Relaxed structures from a DFT study of CO adsorbed on Rh(111) precovered with 9.9 O per nm²

They can include metastable forms and reference structures, such as a clean host or a free molecule. Learned potentials proposed many of the starting structures, and made any amorphous part.

A slab (O10Rh64), relaxed in rev-vdW-DF2 with the first 32 atoms held:
74
Lattice="10.7803 0 0 -5.3901 9.336 0 0 0 22.5" pbc="T T F"
Rh 0 1.556 6
Rh 2.695 1.556 6
Rh 5.39 1.556 6
Rh 8.085 1.556 6
Rh -1.347 3.89 6
Rh 1.347 3.89 6
Rh 4.043 3.89 6
Rh 6.738 3.89 6
Rh -2.695 6.224 6
Rh 0 6.224 6
Rh 2.695 6.224 6
Rh 5.39 6.224 6
Rh -4.043 8.558 6
Rh -1.348 8.558 6
Rh 1.348 8.558 6
Rh 4.043 8.558 6
Rh 1.347 0.778 8.2
Rh 4.043 0.778 8.2
Rh 6.738 0.778 8.2
Rh 9.433 0.778 8.2
Rh 0 3.112 8.2
Rh 2.695 3.112 8.2
Rh 5.39 3.112 8.2
Rh 8.085 3.112 8.2
Rh -1.347 5.446 8.2
Rh 1.347 5.446 8.2
Rh 4.043 5.446 8.2
Rh 6.738 5.446 8.2
Rh -2.695 7.78 8.2
Rh 0 7.78 8.2
Rh 2.695 7.78 8.2
Rh 5.39 7.78 8.2
Rh 2.695 0 10.338
Rh 8.076 0.009 10.359
Rh -1.332 2.339 10.369
Rh 1.353 2.331 10.392
Rh 4.031 2.343 10.38
Rh 6.74 2.317 10.368
Rh -0.004 4.655 10.36
Rh 2.708 4.668 10.383
Rh 5.403 4.672 10.357
Rh 8.076 4.673 10.371
Rh -4.04 7.003 10.392
Rh -1.331 7.006 10.377
Rh 1.343 6.991 10.384
Rh 4.038 7.013 10.384
Rh 0 9.333 10.391
Rh 5.39 9.32 10.376
Rh 5.421 1.522 12.627
Rh 0.006 1.616 12.624
Rh 8.042 1.553 12.621
Rh -1.333 3.87 12.624
Rh 1.343 3.853 12.583
Rh 4.038 3.899 12.638
Rh 6.739 3.923 12.617
Rh -2.759 6.21 12.62
Rh -0.003 6.233 12.646
Rh 5.418 6.255 12.58
Rh 1.302 8.578 12.583
Rh 4.028 8.559 12.643
Rh 2.704 1.599 12.668
Rh 2.683 6.228 12.745
Rh -1.334 8.531 12.676
Rh -4.094 8.554 12.676
O 9.433 0.804 13.831
O 5.395 3.1 13.834
O 8.076 3.118 13.84
O -1.376 5.447 13.832
O 1.324 0.825 13.863
O 4.084 0.776 13.868
O 1.305 5.319 13.868
O 4.166 5.487 13.863
O -2.733 7.742 13.866
O 2.595 7.877 13.869

A slab (O10Rh64), relaxed in rev-vdW-DF2 with the first 32 atoms held:
74
Lattice="10.7803 0 0 -5.3901 9.336 0 0 0 22.5" pbc="T T F"
Rh 0 1.556 6
Rh 2.695 1.556 6
Rh 5.39 1.556 6
Rh 8.085 1.556 6
Rh -1.347 3.89 6
Rh 1.347 3.89 6
Rh 4.043 3.89 6
Rh 6.738 3.89 6
Rh -2.695 6.224 6
Rh 0 6.224 6
Rh 2.695 6.224 6
Rh 5.39 6.224 6
Rh -4.043 8.558 6
Rh -1.348 8.558 6
Rh 1.348 8.558 6
Rh 4.043 8.558 6
Rh 1.347 0.778 8.2
Rh 4.043 0.778 8.2
Rh 6.738 0.778 8.2
Rh 9.433 0.778 8.2
Rh 0 3.112 8.2
Rh 2.695 3.112 8.2
Rh 5.39 3.112 8.2
Rh 8.085 3.112 8.2
Rh -1.347 5.446 8.2
Rh 1.347 5.446 8.2
Rh 4.043 5.446 8.2
Rh 6.738 5.446 8.2
Rh -2.695 7.78 8.2
Rh 0 7.78 8.2
Rh 2.695 7.78 8.2
Rh 5.39 7.78 8.2
Rh -1.348 2.336 10.326
Rh 4.044 2.338 10.338
Rh -4.043 7.004 10.325
Rh 1.35 7.004 10.34
Rh 5.402 0.006 10.382
Rh 8.08 0 10.413
Rh 1.348 2.328 10.377
Rh 6.737 2.328 10.41
Rh 0.001 4.664 10.378
Rh 2.708 4.675 10.386
Rh 5.385 4.667 10.414
Rh 8.079 4.665 10.351
Rh -1.346 6.997 10.377
Rh 4.041 6.996 10.411
Rh -2.694 9.332 10.378
Rh 5.385 9.332 10.351
Rh 2.605 1.51 12.629
Rh 0.002 1.571 12.561
Rh 1.255 3.841 12.605
Rh -1.338 3.896 12.557
Rh -2.692 6.24 12.56
Rh -0.088 6.175 12.63
Rh -1.44 8.51 12.602
Rh -4.032 8.565 12.558
Rh 5.372 1.524 12.69
Rh 8.072 1.555 12.669
Rh 4.006 3.905 12.689
Rh 6.74 3.901 12.744
Rh 2.678 6.193 12.692
Rh 5.38 6.223 12.667
Rh 1.312 8.573 12.688
Rh 4.045 8.568 12.741
O 3.945 0.705 13.843
O 2.586 3.072 13.84
O 1.251 5.372 13.846
O -0.11 7.74 13.838
O 9.516 0.87 13.863
O 5.348 3.092 13.893
O 8.203 3.149 13.861
O 6.822 5.539 13.865
O 2.652 7.76 13.894
O 5.509 7.818 13.858

A slab (O10Rh64), relaxed in rev-vdW-DF2 with the first 32 atoms held:
74
Lattice="10.7803 0 0 -5.3901 9.336 0 0 0 22.5" pbc="T T F"
Rh 0 1.556 6
Rh 2.695 1.556 6
Rh 5.39 1.556 6
Rh 8.085 1.556 6
Rh -1.347 3.89 6
Rh 1.347 3.89 6
Rh 4.043 3.89 6
Rh 6.738 3.89 6
Rh -2.695 6.224 6
Rh 0 6.224 6
Rh 2.695 6.224 6
Rh 5.39 6.224 6
Rh -4.043 8.558 6
Rh -1.348 8.558 6
Rh 1.348 8.558 6
Rh 4.043 8.558 6
Rh 1.347 0.778 8.2
Rh 4.043 0.778 8.2
Rh 6.738 0.778 8.2
Rh 9.433 0.778 8.2
Rh 0 3.112 8.2
Rh 2.695 3.112 8.2
Rh 5.39 3.112 8.2
Rh 8.085 3.112 8.2
Rh -1.347 5.446 8.2
Rh 1.347 5.446 8.2
Rh 4.043 5.446 8.2
Rh 6.738 5.446 8.2
Rh -2.695 7.78 8.2
Rh 0 7.78 8.2
Rh 2.695 7.78 8.2
Rh 5.39 7.78 8.2
Rh -0.009 4.665 10.347
Rh 2.692 4.659 10.316
Rh 8.093 0.007 10.369
Rh 1.352 2.332 10.394
Rh 4.041 2.328 10.378
Rh 6.741 2.327 10.353
Rh 9.427 2.328 10.378
Rh -2.698 4.673 10.373
Rh 5.404 4.675 10.358
Rh -4.037 7.002 10.41
Rh -1.338 7.014 10.389
Rh 1.349 6.997 10.401
Rh 4.038 7.002 10.381
Rh -5.389 9.334 10.385
Rh -2.699 9.33 10.365
Rh 0.002 9.333 10.384
Rh 4.045 3.897 12.532
Rh 6.729 3.891 12.529
Rh -0.029 1.648 12.595
Rh 5.408 1.594 12.595
Rh -1.385 3.876 12.617
Rh 1.358 3.898 12.574
Rh -2.718 6.191 12.628
Rh 1.349 8.545 12.55
Rh 3.975 8.571 12.634
Rh 2.722 1.644 12.669
Rh -0.005 6.247 12.69
Rh 2.69 6.191 12.651
Rh 5.422 6.18 12.679
Rh -1.292 8.598 12.675
Rh -4.076 8.615 12.783
Rh 8.07 1.546 12.928
O 1.312 0.943 13.869
O 4.107 0.859 13.884
O 6.593 2.525 13.922
O 4.07 5.325 13.863
O -1.386 5.408 13.871
O 1.345 5.377 13.868
O -2.645 7.746 13.853
O 5.291 7.758 13.866
O -1.231 2.426 13.959
O 2.561 9.141 13.955

A slab (O10Rh64), relaxed in rev-vdW-DF2 with the first 32 atoms held:
74
Lattice="10.7803 0 0 -5.3901 9.336 0 0 0 22.5" pbc="T T F"
Rh 0 1.556 6
Rh 2.695 1.556 6
Rh 5.39 1.556 6
Rh 8.085 1.556 6
Rh -1.347 3.89 6
Rh 1.347 3.89 6
Rh 4.043 3.89 6
Rh 6.738 3.89 6
Rh -2.695 6.224 6
Rh 0 6.224 6
Rh 2.695 6.224 6
Rh 5.39 6.224 6
Rh -4.043 8.558 6
Rh -1.348 8.558 6
Rh 1.348 8.558 6
Rh 4.043 8.558 6
Rh 1.347 0.778 8.2
Rh 4.043 0.778 8.2
Rh 6.738 0.778 8.2
Rh 9.433 0.778 8.2
Rh 0 3.112 8.2
Rh 2.695 3.112 8.2
Rh 5.39 3.112 8.2
Rh 8.085 3.112 8.2
Rh -1.347 5.446 8.2
Rh 1.347 5.446 8.2
Rh 4.043 5.446 8.2
Rh 6.738 5.446 8.2
Rh -2.695 7.78 8.2
Rh 0 7.78 8.2
Rh 2.695 7.78 8.2
Rh 5.39 7.78 8.2
Rh 9.415 2.323 10.324
Rh -4.037 7.005 10.337
Rh 5.399 0.003 10.384
Rh 10.77 0.005 10.369
Rh 1.347 2.327 10.377
Rh 4.048 2.332 10.364
Rh 6.731 2.329 10.41
Rh 8.086 4.65 10.369
Rh -0.002 4.664 10.38
Rh 2.701 4.673 10.375
Rh 5.379 4.672 10.385
Rh -1.341 7 10.381
Rh 1.348 7.009 10.362
Rh 4.043 6.986 10.384
Rh -2.689 9.334 10.381
Rh 2.69 9.328 10.411
Rh 2.606 1.528 12.629
Rh -0.039 1.577 12.56
Rh -1.35 3.858 12.562
Rh 1.318 3.874 12.568
Rh 6.765 3.93 12.621
Rh -2.668 6.207 12.558
Rh -0.071 6.17 12.631
Rh -1.452 8.502 12.621
Rh -4.048 8.599 12.556
Rh 4.086 8.575 12.613
Rh 8.149 1.601 12.654
Rh 4.026 3.936 12.687
Rh 2.715 6.188 12.69
Rh 5.416 6.248 12.704
Rh 5.36 1.556 12.82
Rh 1.33 8.544 12.823
O 2.605 3.083 13.837
O 1.271 5.381 13.841
O 3.882 0.69 13.874
O 6.848 0.85 13.907
O -1.245 2.404 13.91
O 5.415 3.222 13.881
O 6.875 5.489 13.876
O -0.157 7.694 13.875
O 2.802 7.753 13.875
O 5.492 7.893 13.874

A slab (CO11Rh64), relaxed in rev-vdW-DF2 with the first 32 atoms held:
76
Lattice="10.7803 0 0 -5.3901 9.336 0 0 0 22.5" pbc="T T F"
Rh 0 1.556 6
Rh 2.695 1.556 6
Rh 5.39 1.556 6
Rh 8.085 1.556 6
Rh -1.347 3.89 6
Rh 1.347 3.89 6
Rh 4.043 3.89 6
Rh 6.738 3.89 6
Rh -2.695 6.224 6
Rh 0 6.224 6
Rh 2.695 6.224 6
Rh 5.39 6.224 6
Rh -4.043 8.558 6
Rh -1.348 8.558 6
Rh 1.348 8.558 6
Rh 4.043 8.558 6
Rh 1.347 0.778 8.2
Rh 4.043 0.778 8.2
Rh 6.738 0.778 8.2
Rh 9.433 0.778 8.2
Rh 0 3.112 8.2
Rh 2.695 3.112 8.2
Rh 5.39 3.112 8.2
Rh 8.085 3.112 8.2
Rh -1.347 5.446 8.2
Rh 1.347 5.446 8.2
Rh 4.043 5.446 8.2
Rh 6.738 5.446 8.2
Rh -2.695 7.78 8.2
Rh 0 7.78 8.2
Rh 2.695 7.78 8.2
Rh 5.39 7.78 8.2
Rh -1.345 7 10.341
Rh 2.706 0.005 10.379
Rh 1.344 2.33 10.353
Rh 4.049 2.332 10.377
Rh 6.744 2.333 10.366
Rh 9.427 2.331 10.389
Rh -2.689 4.663 10.386
Rh 0.015 4.672 10.383
Rh 2.691 4.674 10.378
Rh 5.393 4.66 10.363
Rh 1.35 6.996 10.412
Rh 4.046 7.015 10.353
Rh 6.737 6.992 10.374
Rh -0.01 9.325 10.389
Rh 2.685 9.331 10.358
Rh 5.39 9.33 10.387
Rh 5.369 1.585 12.539
Rh 5.394 6.224 12.547
Rh 2.766 1.556 12.639
Rh 8.036 1.607 12.639
Rh -1.387 3.891 12.597
Rh 4.097 3.883 12.605
Rh -2.759 6.194 12.631
Rh -4.102 8.497 12.601
Rh 0.003 1.58 12.709
Rh 1.389 3.934 12.676
Rh 6.734 3.892 12.67
Rh 0.004 6.204 12.695
Rh 2.692 6.198 12.651
Rh -1.399 8.566 12.687
Rh 4.057 8.553 12.654
Rh 1.319 8.591 12.795
O 1.401 0.721 13.809
O 9.385 0.788 13.846
O -0.019 3.188 13.847
O 4.152 5.454 13.845
O 6.623 0.933 13.886
O 2.79 3.111 13.868
O -1.42 5.403 13.851
O -2.803 7.732 13.865
O 2.745 7.729 13.878
O -0.063 7.767 13.904
C 6.675 3.89 14.53
O 6.651 3.892 15.676

A slab (CO11Rh64), relaxed in rev-vdW-DF2 with the first 32 atoms held:
76
Lattice="10.7803 0 0 -5.3901 9.336 0 0 0 22.5" pbc="T T F"
Rh 0 1.556 6
Rh 2.695 1.556 6
Rh 5.39 1.556 6
Rh 8.085 1.556 6
Rh -1.347 3.89 6
Rh 1.347 3.89 6
Rh 4.043 3.89 6
Rh 6.738 3.89 6
Rh -2.695 6.224 6
Rh 0 6.224 6
Rh 2.695 6.224 6
Rh 5.39 6.224 6
Rh -4.043 8.558 6
Rh -1.348 8.558 6
Rh 1.348 8.558 6
Rh 4.043 8.558 6
Rh 1.347 0.778 8.2
Rh 4.043 0.778 8.2
Rh 6.738 0.778 8.2
Rh 9.433 0.778 8.2
Rh 0 3.112 8.2
Rh 2.695 3.112 8.2
Rh 5.39 3.112 8.2
Rh 8.085 3.112 8.2
Rh -1.347 5.446 8.2
Rh 1.347 5.446 8.2
Rh 4.043 5.446 8.2
Rh 6.738 5.446 8.2
Rh -2.695 7.78 8.2
Rh 0 7.78 8.2
Rh 2.695 7.78 8.2
Rh 5.39 7.78 8.2
Rh 6.734 2.33 10.348
Rh 4.043 6.995 10.335
Rh 2.704 0.006 10.39
Rh 5.392 0 10.428
Rh -1.344 2.329 10.369
Rh 1.355 2.332 10.358
Rh 4.043 2.323 10.397
Rh 0.011 4.675 10.37
Rh 2.696 4.665 10.392
Rh 5.38 4.667 10.362
Rh 8.079 4.668 10.364
Rh -4.036 7.005 10.38
Rh -1.348 7.014 10.356
Rh 1.338 7 10.391
Rh 2.693 9.331 10.353
Rh 5.393 9.329 10.377
Rh 8.112 1.577 12.544
Rh 6.732 3.925 12.526
Rh 4.058 8.527 12.547
Rh -0.09 1.51 12.612
Rh -1.445 3.854 12.58
Rh 1.332 3.957 12.638
Rh 4.047 3.969 12.636
Rh -2.754 6.183 12.608
Rh 2.714 6.223 12.559
Rh -4.118 8.537 12.607
Rh -0.011 6.174 12.657
Rh 5.385 6.227 12.662
Rh 5.419 1.609 12.834
Rh -1.367 8.544 12.828
Rh 1.401 8.555 12.79
Rh 2.639 1.6 12.868
O -0.081 3.102 13.793
O -1.431 5.367 13.841
O 1.157 0.7 13.892
O 6.937 0.877 13.908
O 2.682 3.312 13.908
O 5.48 3.306 13.886
O -2.849 7.695 13.861
O 0.043 7.669 13.915
O 2.858 7.694 13.876
O 4.039 0.795 13.975
C 5.335 6.232 14.521
O 5.321 6.236 15.668

A slab (CO11Rh64), relaxed in rev-vdW-DF2 with the first 32 atoms held:
76
Lattice="10.7803 0 0 -5.3901 9.336 0 0 0 22.5" pbc="T T F"
Rh 0 1.556 6
Rh 2.695 1.556 6
Rh 5.39 1.556 6
Rh 8.085 1.556 6
Rh -1.347 3.89 6
Rh 1.347 3.89 6
Rh 4.043 3.89 6
Rh 6.738 3.89 6
Rh -2.695 6.224 6
Rh 0 6.224 6
Rh 2.695 6.224 6
Rh 5.39 6.224 6
Rh -4.043 8.558 6
Rh -1.348 8.558 6
Rh 1.348 8.558 6
Rh 4.043 8.558 6
Rh 1.347 0.778 8.2
Rh 4.043 0.778 8.2
Rh 6.738 0.778 8.2
Rh 9.433 0.778 8.2
Rh 0 3.112 8.2
Rh 2.695 3.112 8.2
Rh 5.39 3.112 8.2
Rh 8.085 3.112 8.2
Rh -1.347 5.446 8.2
Rh 1.347 5.446 8.2
Rh 4.043 5.446 8.2
Rh 6.738 5.446 8.2
Rh -2.695 7.78 8.2
Rh 0 7.78 8.2
Rh 2.695 7.78 8.2
Rh 5.39 7.78 8.2
Rh 8.088 0.002 10.328
Rh 2.696 0.007 10.356
Rh 1.355 2.34 10.382
Rh 4.043 2.333 10.408
Rh 6.724 2.332 10.367
Rh 9.429 2.334 10.374
Rh 0.003 4.667 10.359
Rh 2.686 4.669 10.392
Rh 5.381 4.656 10.361
Rh 8.082 4.661 10.377
Rh -1.337 7.005 10.379
Rh 1.346 7.003 10.418
Rh 4.039 6.998 10.351
Rh 6.738 6.992 10.365
Rh -5.384 9.334 10.378
Rh -0.002 9.321 10.386
Rh 8.074 1.583 12.545
Rh 5.415 6.213 12.531
Rh -0.112 1.513 12.614
Rh 5.417 1.586 12.615
Rh -1.414 3.867 12.607
Rh 4.09 3.901 12.637
Rh -2.757 6.196 12.574
Rh -4.126 8.492 12.615
Rh 4.057 8.578 12.56
Rh 6.724 3.889 12.67
Rh -0.022 6.276 12.666
Rh -1.343 8.515 12.678
Rh 1.347 8.585 12.684
Rh 2.664 1.521 12.779
Rh 1.301 3.883 12.85
Rh 2.733 6.251 12.787
O -1.434 5.432 13.819
O -2.781 7.713 13.842
O 1.188 0.685 13.851
O 4.131 0.743 13.866
O 6.82 0.875 13.864
O -0.182 3.013 13.888
O 2.792 3.128 13.901
O 1.282 5.541 13.927
O 4.223 5.473 13.882
O 2.803 7.913 13.883
C 6.739 3.883 14.531
O 6.757 3.881 15.677

A slab (CO11Rh64), relaxed in rev-vdW-DF2 with the first 32 atoms held:
76
Lattice="10.7803 0 0 -5.3901 9.336 0 0 0 22.5" pbc="T T F"
Rh 0 1.556 6
Rh 2.695 1.556 6
Rh 5.39 1.556 6
Rh 8.085 1.556 6
Rh -1.347 3.89 6
Rh 1.347 3.89 6
Rh 4.043 3.89 6
Rh 6.738 3.89 6
Rh -2.695 6.224 6
Rh 0 6.224 6
Rh 2.695 6.224 6
Rh 5.39 6.224 6
Rh -4.043 8.558 6
Rh -1.348 8.558 6
Rh 1.348 8.558 6
Rh 4.043 8.558 6
Rh 1.347 0.778 8.2
Rh 4.043 0.778 8.2
Rh 6.738 0.778 8.2
Rh 9.433 0.778 8.2
Rh 0 3.112 8.2
Rh 2.695 3.112 8.2
Rh 5.39 3.112 8.2
Rh 8.085 3.112 8.2
Rh -1.347 5.446 8.2
Rh 1.347 5.446 8.2
Rh 4.043 5.446 8.2
Rh 6.738 5.446 8.2
Rh -2.695 7.78 8.2
Rh 0 7.78 8.2
Rh 2.695 7.78 8.2
Rh 5.39 7.78 8.2
Rh 0.012 0.004 10.377
Rh 5.378 0.001 10.358
Rh 1.342 2.334 10.373
Rh 4.05 2.338 10.382
Rh 6.743 2.34 10.378
Rh 9.429 2.327 10.361
Rh -2.683 4.676 10.384
Rh -0.007 4.67 10.375
Rh 2.691 4.655 10.357
Rh 5.4 4.664 10.377
Rh -1.347 6.988 10.374
Rh 1.363 7.008 10.373
Rh 4.038 6.998 10.39
Rh 6.73 7 10.362
Rh -2.692 9.326 10.372
Rh 2.692 9.328 10.388
Rh 2.708 1.571 12.565
Rh 5.327 1.585 12.614
Rh 4.028 3.833 12.624
Rh 1.354 3.871 12.603
Rh 6.723 3.891 12.611
Rh -0.036 6.213 12.632
Rh 2.688 6.238 12.636
Rh 3.987 8.536 12.608
Rh -1.37 8.59 12.6
Rh 1.347 8.561 12.642
Rh 0.046 1.553 12.652
Rh 8.054 1.579 12.746
Rh -1.322 3.93 12.683
Rh -2.656 6.25 12.688
Rh 5.386 6.204 12.743
Rh -4.032 8.623 12.653
O 9.463 0.731 13.843
O 1.335 5.437 13.833
O -0.024 7.788 13.834
O 5.358 7.846 13.842
O 6.629 0.784 13.873
O 0.078 3.098 13.878
O 8.063 3.183 13.869
O 3.986 5.367 13.873
O 6.778 5.406 13.866
O -2.676 7.871 13.88
C 3.898 2.266 14.083
O 3.905 2.26 15.257

A slab (CO11Rh64), relaxed in rev-vdW-DF2 with the first 32 atoms held:
76
Lattice="10.7803 0 0 -5.3901 9.336 0 0 0 22.5" pbc="T T F"
Rh 0 1.556 6
Rh 2.695 1.556 6
Rh 5.39 1.556 6
Rh 8.085 1.556 6
Rh -1.347 3.89 6
Rh 1.347 3.89 6
Rh 4.043 3.89 6
Rh 6.738 3.89 6
Rh -2.695 6.224 6
Rh 0 6.224 6
Rh 2.695 6.224 6
Rh 5.39 6.224 6
Rh -4.043 8.558 6
Rh -1.348 8.558 6
Rh 1.348 8.558 6
Rh 4.043 8.558 6
Rh 1.347 0.778 8.2
Rh 4.043 0.778 8.2
Rh 6.738 0.778 8.2
Rh 9.433 0.778 8.2
Rh 0 3.112 8.2
Rh 2.695 3.112 8.2
Rh 5.39 3.112 8.2
Rh 8.085 3.112 8.2
Rh -1.347 5.446 8.2
Rh 1.347 5.446 8.2
Rh 4.043 5.446 8.2
Rh 6.738 5.446 8.2
Rh -2.695 7.78 8.2
Rh 0 7.78 8.2
Rh 2.695 7.78 8.2
Rh 5.39 7.78 8.2
Rh 0.008 4.681 10.347
Rh -1.349 7.003 10.335
Rh 2.703 0 10.377
Rh 1.353 2.325 10.359
Rh 4.047 2.334 10.353
Rh 6.744 2.327 10.379
Rh 9.429 2.332 10.39
Rh -2.688 4.666 10.385
Rh 2.699 4.669 10.384
Rh 5.393 4.665 10.365
Rh 1.355 7 10.412
Rh 4.048 7.014 10.36
Rh 6.73 6.992 10.389
Rh -0.002 9.332 10.401
Rh 2.688 9.332 10.355
Rh 5.39 9.331 10.39
Rh 2.749 1.575 12.624
Rh 5.328 1.615 12.597
Rh 8.056 1.597 12.636
Rh -1.368 3.874 12.618
Rh 1.339 3.937 12.558
Rh 4.017 3.87 12.641
Rh -2.771 6.187 12.639
Rh 2.69 6.162 12.643
Rh 5.369 6.208 12.577
Rh -4.103 8.515 12.63
Rh 0.033 1.58 12.704
Rh 6.745 3.894 12.665
Rh 0.007 6.218 12.683
Rh -1.402 8.537 12.666
Rh 4.062 8.558 12.657
Rh 1.318 8.592 12.783
O 1.417 0.756 13.838
O 0.077 3.205 13.848
O -1.404 5.404 13.845
O 9.404 0.801 13.853
O 6.667 0.917 13.871
O 4.032 2.357 13.941
O 4.104 5.425 13.879
O -2.803 7.731 13.866
O 2.736 7.716 13.855
O -0.065 7.769 13.892
C 6.743 3.948 14.524
O 6.757 3.974 15.67

A slab (O10Rh64), relaxed in rev-vdW-DF2 with the first 32 atoms held:
74
Lattice="10.7803 0 0 -5.3901 9.336 0 0 0 22.5" pbc="T T F"
Rh 0 1.556 6
Rh 2.695 1.556 6
Rh 5.39 1.556 6
Rh 8.085 1.556 6
Rh -1.347 3.89 6
Rh 1.347 3.89 6
Rh 4.043 3.89 6
Rh 6.738 3.89 6
Rh -2.695 6.224 6
Rh 0 6.224 6
Rh 2.695 6.224 6
Rh 5.39 6.224 6
Rh -4.043 8.558 6
Rh -1.348 8.558 6
Rh 1.348 8.558 6
Rh 4.043 8.558 6
Rh 1.347 0.778 8.2
Rh 4.043 0.778 8.2
Rh 6.738 0.778 8.2
Rh 9.433 0.778 8.2
Rh 0 3.112 8.2
Rh 2.695 3.112 8.2
Rh 5.39 3.112 8.2
Rh 8.085 3.112 8.2
Rh -1.347 5.446 8.2
Rh 1.347 5.446 8.2
Rh 4.043 5.446 8.2
Rh 6.738 5.446 8.2
Rh -2.695 7.78 8.2
Rh 0 7.78 8.2
Rh 2.695 7.78 8.2
Rh 5.39 7.78 8.2
Rh 0.013 4.682 10.348
Rh -1.346 7.008 10.337
Rh 2.704 0.003 10.378
Rh -1.346 2.331 10.386
Rh 1.354 2.328 10.36
Rh 4.044 2.333 10.352
Rh 6.744 2.324 10.368
Rh -2.688 4.669 10.375
Rh 2.698 4.671 10.385
Rh 5.39 4.667 10.353
Rh 1.356 7 10.416
Rh 4.047 7.019 10.36
Rh 6.733 7.001 10.386
Rh -0.001 9.331 10.402
Rh 2.69 9.33 10.355
Rh 5.391 9.332 10.389
Rh 6.763 3.896 12.503
Rh 2.754 1.582 12.625
Rh 5.332 1.632 12.606
Rh 8.051 1.617 12.637
Rh -1.377 3.866 12.621
Rh 1.341 3.946 12.559
Rh 4.04 3.871 12.641
Rh -2.794 6.184 12.649
Rh 2.698 6.16 12.65
Rh 5.384 6.197 12.575
Rh -4.103 8.518 12.627
Rh 0.033 1.585 12.703
Rh -0.004 6.217 12.687
Rh -1.399 8.539 12.669
Rh 4.058 8.557 12.655
Rh 1.317 8.598 12.787
O 1.42 0.761 13.835
O 9.397 0.808 13.844
O 0.07 3.211 13.844
O -1.433 5.394 13.844
O 6.669 0.936 13.874
O 4.038 2.366 13.945
O 4.13 5.42 13.88
O -2.806 7.731 13.865
O 2.737 7.716 13.858
O -0.066 7.766 13.894
